Relaxed point defects in Ga2AlAsTe3 (Cc)

Each is one defect in a periodic cell, named by the atoms that it adds and removes. Nearby atoms may have rearranged, and its site needn't be the most stable one. Unless it was free, the lattice is the bulk crystal's, which may come from another functional.

Ga in place of one Te atom (Al8As8Ga17Te23, charge -3), loosely relaxed in r2SCAN:
56
Lattice="0.002 0 11.6489 8.3252 -8.4131 -5.8209 8.3252 8.4131 -5.8209" pbc="T T T"
Te 14.64 -1.088 -10.149
Te 12.555 1.045 -7.24
Te 12.5 -3.2 -7.108
Al 12.503 3.249 -5.918
Ga 8.41 -1.136 -5.796
As 10.359 -5.231 -4.417
Te 10.522 -1.076 -4.364
Te 14.426 -1.073 -4.394
Te 6.256 -5.34 -4.268
Te 10.419 3.08 -4.261
Al 10.43 -3.244 -2.974
Ga 6.134 -3.09 -2.88
Ga 6.289 1.181 -2.867
Ga 14.641 1.152 -2.95
Al 6.239 5.154 -2.935
Ga 10.249 5.354 -2.861
Te 3.963 1.026 -1.585
Te 8.471 1.098 -1.562
Te 8.143 -7.441 -1.532
As 4.093 -3.133 -1.492
As 12.458 -3.136 -1.521
Te 12.347 0.995 -1.529
As 8.244 5.17 -1.42
Te 8.305 -3.035 -1.346
Ga 8.216 -5.305 0.028
Ga 12.556 -1.22 0.015
Ga 4.219 -1.11 -0.039
Ga 12.379 3.114 0.047
Ga 8.336 7.165 0.041
Al 8.121 3.13 0.082
Ga 4.396 2.969 0.341
Te 1.923 -0.936 1.326
As 6.178 -5.222 1.423
Te 10.247 -0.942 1.364
As 10.325 3.171 1.4
Te 6.299 -0.937 1.469
Te 10.387 -5.308 1.569
Ga 6.351 2.553 1.793
Ga 6.168 4.848 2.707
Al 6.272 -3.164 2.791
Al 10.395 5.188 2.831
Ga 2.106 1.238 2.909
Ga 10.482 1.237 2.924
Ga 10.364 -3.043 3.005
As 8.259 -3.107 4.331
Te 8.13 1.037 4.256
Te 8.393 -7.317 4.378
Te 4.17 -3.054 4.435
Te 4.205 1.089 4.385
Te 8.313 5.373 4.453
Al 8.372 -5.141 5.742
Al 4.157 3.291 5.728
Ga 8.232 3.162 5.858
Te 6.083 -0.982 7.166
As 6.174 3.154 7.246
Te 2.159 -1.061 7.255

Al in place of one Te atom (Al9As8Ga16Te23, charge +1), relaxed in r2SCAN:
56
Lattice="0.002 0 11.6489 8.3252 -8.4131 -5.8209 8.3252 8.4131 -5.8209" pbc="T T T"
Te 14.667 -1.046 -10.162
Te 12.569 1.042 -7.244
Te 12.499 -3.011 -7.137
Al 12.485 3.233 -5.902
Ga 8.401 -1.167 -5.773
Te 14.395 -0.978 -4.446
Te 6.198 -5.387 -4.262
As 10.295 -5.216 -4.313
Te 10.455 -0.969 -4.267
Te 10.36 3.048 -4.239
Al 6.268 5.185 -2.979
Ga 5.964 -3.144 -2.912
Al 10.405 -3.144 -2.939
Ga 6.175 1.14 -2.853
Ga 10.354 5.346 -2.909
Ga 14.605 1.195 -2.848
Te 8.146 -7.481 -1.571
Te 3.833 1.099 -1.611
As 4 -3.128 -1.461
Te 12.263 1.009 -1.538
As 8.299 5.205 -1.495
As 12.392 -3.144 -1.419
Te 8.119 -3.111 -1.282
Te 8.114 0.76 -1.087
Ga 4.469 -1.033 -0.069
Ga 12.565 -1.15 0.043
Al 8.309 3.208 -0.009
Ga 12.415 3.183 -0.034
Ga 8.392 7.181 0.046
Ga 8.169 -5.431 0.084
Ga 4.006 3.15 0.065
Al 6.893 -1.295 0.632
Te 2.096 -0.953 1.322
Te 10.239 -1.024 1.433
As 10.363 3.164 1.402
As 6.16 -5.244 1.465
Te 10.38 -5.375 1.559
Te 6.196 3.088 1.6
Al 6.501 -3.065 2.658
Al 10.37 5.187 2.826
Ga 10.333 -3.151 3.019
Ga 2.158 1.175 2.952
Ga 10.486 1.211 2.95
Ga 6.099 5.345 2.993
Te 4.278 -2.978 4.323
Te 8.149 0.981 4.253
Te 8.375 -7.381 4.419
As 8.301 -3.157 4.397
Te 4.276 1.041 4.372
Te 8.283 5.375 4.496
Al 8.323 -5.199 5.777
Al 4.187 3.197 5.767
Ga 8.201 3.104 5.855
Te 6.048 -1 7.176
Te 2.191 -1.073 7.259
As 6.196 3.128 7.299

Al in place of one Te atom (Al9As8Ga16Te23, charge +3), relaxed in r2SCAN:
56
Lattice="0.002 0 11.6489 8.3252 -8.4131 -5.8209 8.3252 8.4131 -5.8209" pbc="T T T"
Te 14.502 -0.974 -10.14
Te 12.506 1.029 -7.273
Te 12.414 -3.017 -7.16
Al 12.435 3.208 -5.917
Ga 8.347 -1.12 -5.753
Te 14.363 -1.005 -4.459
As 10.318 -5.255 -4.333
Te 10.459 -0.973 -4.337
Te 6.207 -5.427 -4.212
Te 10.34 3.047 -4.244
Al 10.455 -3.161 -3.029
Al 6.197 5.23 -2.983
Ga 6.014 -3.159 -2.908
Ga 6.197 1.196 -2.942
Ga 10.293 5.322 -2.899
Ga 14.62 1.096 -2.822
Te 8.149 -7.454 -1.565
As 12.397 -3.156 -1.473
Te 4.029 0.966 -1.463
Te 12.246 1.041 -1.548
As 8.24 5.29 -1.508
Te 8.236 -3.152 -1.354
As 4.115 -3.092 -1.379
Te 8.36 1.03 -1.428
Ga 12.5 -1.156 -0.055
Al 8.317 3.32 -0.005
Ga 8.236 -5.43 0.121
Ga 4.77 -1.121 0.115
Ga 4.025 3.147 0.062
Ga 12.359 3.096 0.118
Ga 8.379 7.225 0.063
Al 7.502 -0.945 0.164
As 6.141 -5.343 1.419
Te 2.307 -0.98 1.361
Te 10.064 -1.003 1.426
As 10.313 3.225 1.504
Te 10.414 -5.436 1.605
Te 6.211 3.078 1.587
Al 10.407 5.29 2.923
Ga 10.248 -3.205 2.98
Ga 2.183 1.171 2.977
Ga 10.365 1.257 3.008
Ga 6.153 5.336 2.999
Al 6.245 -3.698 3.177
Te 8.049 1.013 4.276
Te 8.417 -7.403 4.407
As 8.259 -3.158 4.429
Te 4.287 1.043 4.396
Te 4.129 -3.014 4.522
Te 8.29 5.447 4.559
Al 4.171 3.217 5.748
Al 8.325 -5.25 5.807
Ga 8.174 3.153 5.859
Te 6.03 -1.005 7.192
Te 2.184 -1.018 7.276
As 6.155 3.196 7.273

Al in place of one Te atom (Al9As8Ga16Te23, charge -1), loosely relaxed in r2SCAN:
56
Lattice="0.002 0 11.6489 8.3252 -8.4131 -5.8209 8.3252 8.4131 -5.8209" pbc="T T T"
Te 14.815 -1.079 -10.127
Te 12.587 1.037 -7.278
Te 12.477 -3.05 -7.183
Al 12.491 3.218 -5.906
Ga 8.383 -1.181 -5.805
As 10.326 -5.165 -4.382
Te 10.498 -1.002 -4.379
Te 14.422 -0.984 -4.425
Te 6.269 -5.339 -4.288
Te 10.406 2.994 -4.24
Al 10.439 -3.158 -2.985
Al 6.28 5.138 -2.962
Ga 10.159 5.382 -2.993
Ga 6.154 -3.097 -2.894
Ga 6.338 1.185 -2.882
Ga 14.708 1.171 -2.855
As 4.109 -3.19 -1.553
Te 4.021 1.043 -1.607
Te 8.114 -7.374 -1.49
As 12.469 -3.132 -1.459
Te 12.391 0.967 -1.519
Te 8.441 1.026 -1.444
As 8.227 5.197 -1.424
Te 8.314 -3.045 -1.341
Ga 3.918 -1.209 -0.078
Al 8.321 3.179 -0.057
Ga 4.038 3.105 0.043
Ga 12.399 3.127 0.022
Ga 8.39 7.218 0.004
Ga 8.207 -5.29 0.074
Ga 12.679 -1.177 0.063
Te 6.117 -1.057 1.387
Te 10.315 -0.998 1.362
As 10.347 3.098 1.41
As 6.17 -5.255 1.465
Al 2.035 -0.95 1.487
Te 10.409 -5.328 1.556
Te 6.218 3.052 1.593
Al 6.166 -3.176 2.806
Ga 2.013 1.141 2.796
Al 10.455 5.134 2.778
Ga 10.288 -3.1 2.961
Ga 10.48 1.163 2.956
Ga 6.184 5.31 2.97
Te 8.127 0.959 4.233
As 8.21 -3.113 4.297
Te 4.135 1.067 4.325
Te 8.504 -7.336 4.409
Te 4.062 -3.08 4.429
Te 8.389 5.292 4.475
Al 8.367 -5.123 5.727
Al 4.182 3.199 5.712
Ga 8.264 3.036 5.867
Te 6.071 -0.974 7.163
As 6.202 3.131 7.232
Te 2.147 -1.065 7.3

Al in place of one Te atom (Al9As8Ga16Te23, charge -3), relaxed in r2SCAN:
56
Lattice="0.002 0 11.6489 8.3252 -8.4131 -5.8209 8.3252 8.4131 -5.8209" pbc="T T T"
Te 15.53 -1.092 -10.233
Te 12.579 1.001 -7.354
Te 12.557 -2.943 -7.3
Al 12.495 3.174 -5.938
Ga 8.353 -1.181 -5.811
Ga 8.263 3.092 -5.736
As 10.367 -5.199 -4.421
Te 10.471 -1.022 -4.389
Te 14.447 -0.998 -4.445
Te 6.275 -5.369 -4.275
Te 10.44 2.99 -4.235
Al 10.487 -3.202 -3.009
Al 6.473 5.262 -2.997
Ga 6.135 -3.115 -2.877
Ga 6.278 1.247 -2.906
Ga 10.294 5.406 -2.946
Ga 14.644 1.158 -2.841
Te 3.984 1.044 -1.609
Te 8.175 -7.381 -1.482
As 4.078 -3.202 -1.534
As 12.438 -3.02 -1.456
Te 12.407 0.894 -1.458
Te 8.406 1.035 -1.501
Te 8.329 -3.079 -1.372
As 8.331 5.16 -1.375
Ga 4.044 3.18 -0.065
Ga 3.66 -1.246 0.006
Al 8.33 3.142 -0.035
Ga 12.41 3.051 0.001
Ga 8.421 7.211 0.007
Ga 8.235 -5.313 0.088
Ga 12.725 -1.196 0.532
As 6.166 -5.28 1.447
Te 5.935 -1.097 1.358
Te 9.898 -0.927 1.39
As 10.359 3.052 1.411
Al 1.618 -1.011 1.453
Te 6.181 3.018 1.537
Te 10.439 -5.248 1.551
Al 6.168 -3.205 2.796
Ga 2.131 1.046 2.756
Al 10.461 5.087 2.751
Ga 10.258 -2.993 2.931
Ga 6.105 5.274 2.949
Ga 10.396 1.117 2.961
Te 8.509 -7.296 4.332
As 8.206 -3.129 4.311
Te 8.091 1.017 4.299
Te 4.159 1.1 4.404
Te 8.368 5.266 4.39
Te 4.147 -3.103 4.497
Al 8.373 -5.137 5.732
Al 4.189 3.319 5.663
Te 6.056 -0.97 7.191
As 6.198 3.239 7.24
Te 2.177 -1.085 7.314

Te in place of one As atom (Al16As15Ga32Te49, charge +1), relaxed in r2SCAN:
112
Lattice="4.1651 8.4131 11.6506 4.1651 -8.4131 11.6506 16.6524 0 0.007" pbc="T T T"
Te 10.218 -0.983 1.364
Te 6.349 -1.058 1.471
Ga 10.479 1.169 2.954
Ga 2.151 0.934 3.151
As 8.254 -3.134 4.345
Te 8.152 0.989 4.28
Te 16.422 0.97 4.304
Te 4.351 1.085 4.387
Te 12.6 1.066 4.38
Te 4.16 -3.086 4.469
Te 12.485 -3.081 4.477
Al 12.505 3.237 5.742
Al 4.179 3.252 5.769
Ga 8.391 -1.177 5.864
Ga 16.678 -1.207 5.896
Ga 8.227 3.087 5.884
Ga 16.541 3.084 5.91
Te 6.06 -0.99 7.188
Te 14.356 -0.991 7.198
Te 10.513 -1.052 7.278
Te 18.818 -1.054 7.272
As 6.182 3.135 7.269
As 14.491 3.13 7.276
Te 14.565 -5.338 7.397
Te 10.408 3.085 7.397
Te 18.729 3.079 7.407
Al 10.456 -3.229 8.621
Al 18.734 -3.224 8.628
Al 6.27 5.175 8.654
Al 14.587 5.177 8.655
Ga 6.142 -3.1 8.767
Ga 14.463 -3.094 8.791
Ga 6.308 1.169 8.784
Ga 14.633 1.164 8.793
Ga 10.309 5.327 8.797
Ga 18.625 5.331 8.806
As 4.081 -3.089 10.139
Te 3.97 0.994 10.094
Te 12.299 0.986 10.105
Te 12.581 -7.36 10.206
As 12.423 -3.133 10.176
Te 8.436 1.072 10.192
Te 16.762 1.067 10.199
As 8.26 5.277 10.179
As 16.578 5.277 10.182
Te 8.349 -3.05 10.274
Te 16.651 -3.079 10.3
Te 4.168 5.325 10.299
Te 12.491 5.327 10.309
Al 20.655 -5.153 11.444
Al 12.534 -5.177 11.546
Ga 8.432 -5.321 11.565
Al 8.348 3.236 11.565
Al 16.666 3.235 11.565
Ga 16.523 -5.325 11.692
Ga 4.204 -1.151 11.697
Ga 12.558 -1.17 11.693
Ga 12.385 3.086 11.71
Ga 20.704 3.087 11.714
Ga 8.404 7.23 11.701
Ga 16.714 7.241 11.696
Te 10.225 -0.98 13.014
Te 18.534 -0.982 13.015
Te 6.052 7.388 13.024
Te 6.19 -5.302 13.096
As 14.5 -5.279 13.092
Te 14.674 -1.062 13.115
Te 6.366 -1.038 13.069
As 10.338 3.133 13.089
As 18.658 3.132 13.09
Te 18.835 7.342 13.115
Te 10.454 -5.331 13.232
Te 18.703 -5.337 13.223
Te 6.244 3.057 13.207
Te 14.569 3.08 13.22
Al 14.589 -3.234 14.472
Al 10.429 5.172 14.471
Al 18.744 5.169 14.474
Al 6.258 -3.063 14.604
Ga 10.314 -3.067 14.617
Ga 18.601 -3.079 14.614
Ga 10.476 1.177 14.611
Ga 18.793 1.176 14.614
Ga 6.132 5.273 14.627
Ga 14.466 5.325 14.615
Te 8.144 0.988 15.931
Te 16.46 0.985 15.926
As 8.285 -3.112 16.037
As 16.572 -3.135 16.009
Te 12.594 1.056 16.03
Te 20.919 1.059 16.023
As 20.734 5.265 16.004
Te 12.493 -3.085 16.129
Te 20.769 -3.07 16.166
Al 12.514 3.237 17.374
Al 20.823 3.226 17.389
Ga 16.72 -1.169 17.522
Ga 8.218 3.092 17.529
Ga 16.552 3.088 17.524
Ga 8.408 -1.141 17.553
Te 14.385 -0.993 18.833
Te 22.706 -0.993 18.837
As 14.503 3.138 18.903
As 22.82 3.138 18.909
Te 10.534 -1.058 18.959
Te 18.83 -1.057 18.956
Te 10.414 3.077 19.03
Ga 14.649 1.167 20.405
Ga 22.933 1.17 20.415
Te 12.301 0.97 21.722
Te 20.616 0.983 21.748
Te 8.414 1.067 21.822

As in place of one Te atom (Al16As17Ga32Te47, charge -1), relaxed in r2SCAN:
112
Lattice="4.1651 8.4131 11.6506 4.1651 -8.4131 11.6506 16.6524 0 0.007" pbc="T T T"
Te 1.893 -0.985 1.364
Te 10.211 -0.983 1.364
Ga 2.149 1.193 2.946
Ga 10.452 1.191 2.955
Te 8.111 0.994 4.259
Te 16.464 0.991 4.277
As 8.247 -3.132 4.356
As 16.577 -3.132 4.355
Te 4.253 1.055 4.386
Te 12.576 1.07 4.375
Te 4.163 -3.095 4.473
Te 12.484 -3.092 4.478
Al 4.184 3.249 5.705
Al 12.499 3.24 5.734
Ga 8.212 3.112 5.845
Ga 8.389 -1.155 5.86
Ga 16.712 -1.167 5.873
Ga 16.541 3.093 5.878
Te 6.062 -0.992 7.196
Te 14.382 -0.991 7.199
As 6.172 3.139 7.245
Te 10.511 -1.069 7.277
Te 18.835 -1.077 7.294
As 14.494 3.135 7.261
Te 6.245 -5.326 7.392
Te 14.562 -5.326 7.393
Te 10.395 3.085 7.379
Te 18.737 3.089 7.376
Al 6.267 5.174 8.636
Al 14.583 5.175 8.646
Al 10.419 -3.227 8.669
Al 18.753 -3.248 8.659
Ga 6.17 -3.089 8.813
Ga 14.436 -3.094 8.819
Ga 6.306 1.181 8.769
Ga 14.628 1.174 8.783
Ga 10.293 5.325 8.784
Ga 18.626 5.321 8.788
Te 3.976 0.985 10.098
Te 12.302 0.989 10.1
Te 4.272 -7.341 10.194
Te 12.584 -7.288 10.22
As 12.4 -3.155 10.205
As 4.1 -3.14 10.17
Te 8.415 1.066 10.204
Te 16.755 1.074 10.198
As 8.252 5.284 10.174
As 16.579 5.279 10.173
Te 8.338 -3.111 10.322
Te 16.647 -3.096 10.3
Te 4.164 5.324 10.291
Te 12.483 5.332 10.298
Al 4.222 -5.173 11.568
Al 8.346 3.241 11.554
Al 16.668 3.241 11.561
Ga 16.513 -5.328 11.72
Al 12.322 -5.167 11.684
Ga 4.226 -1.18 11.691
Ga 12.531 -1.181 11.696
Ga 12.375 3.089 11.701
Ga 20.709 3.087 11.706
Ga 16.707 7.24 11.696
Ga 8.391 7.257 11.683
Ga 8.445 -5.324 11.853
Te 10.223 -0.999 13.025
Te 18.542 -0.985 13.017
As 6.237 -5.28 13.062
As 14.454 -5.277 13.082
Te 6.337 -1.076 13.118
Te 14.664 -1.08 13.111
As 10.333 3.126 13.089
As 18.661 3.133 13.089
Te 10.504 7.345 13.12
Te 18.834 7.338 13.11
As 10.434 -5.361 13.245
Te 18.739 -5.322 13.201
Te 6.244 3.092 13.209
Te 14.566 3.093 13.212
Al 6.279 -3.263 14.47
Ga 10.302 -3.276 14.454
Al 14.567 -3.252 14.48
Al 10.428 5.17 14.467
Al 18.749 5.171 14.478
Ga 18.623 -3.094 14.619
Ga 10.475 1.147 14.598
Ga 18.792 1.17 14.611
Ga 6.138 5.332 14.616
Ga 14.456 5.332 14.621
Te 8.144 0.983 15.925
Te 16.461 0.987 15.929
As 8.294 -3.146 15.951
As 16.574 -3.135 15.997
Te 12.594 1.073 16.028
Te 20.918 1.073 16.027
Te 12.445 -3.085 16.08
Te 20.817 -3.088 16.118
Al 12.512 3.24 17.394
Al 20.827 3.241 17.395
Ga 8.402 -1.203 17.486
Ga 16.709 -1.177 17.52
Ga 8.225 3.079 17.532
Ga 16.531 3.083 17.545
Te 14.378 -0.986 18.836
Te 22.723 -0.991 18.838
Te 10.497 -1.057 18.949
Te 18.83 -1.064 18.942
As 14.492 3.135 18.934
As 22.824 3.129 18.916
Ga 22.963 1.168 20.44
Ga 14.632 1.164 20.46
Te 12.324 1.028 21.806
Te 20.628 0.984 21.755
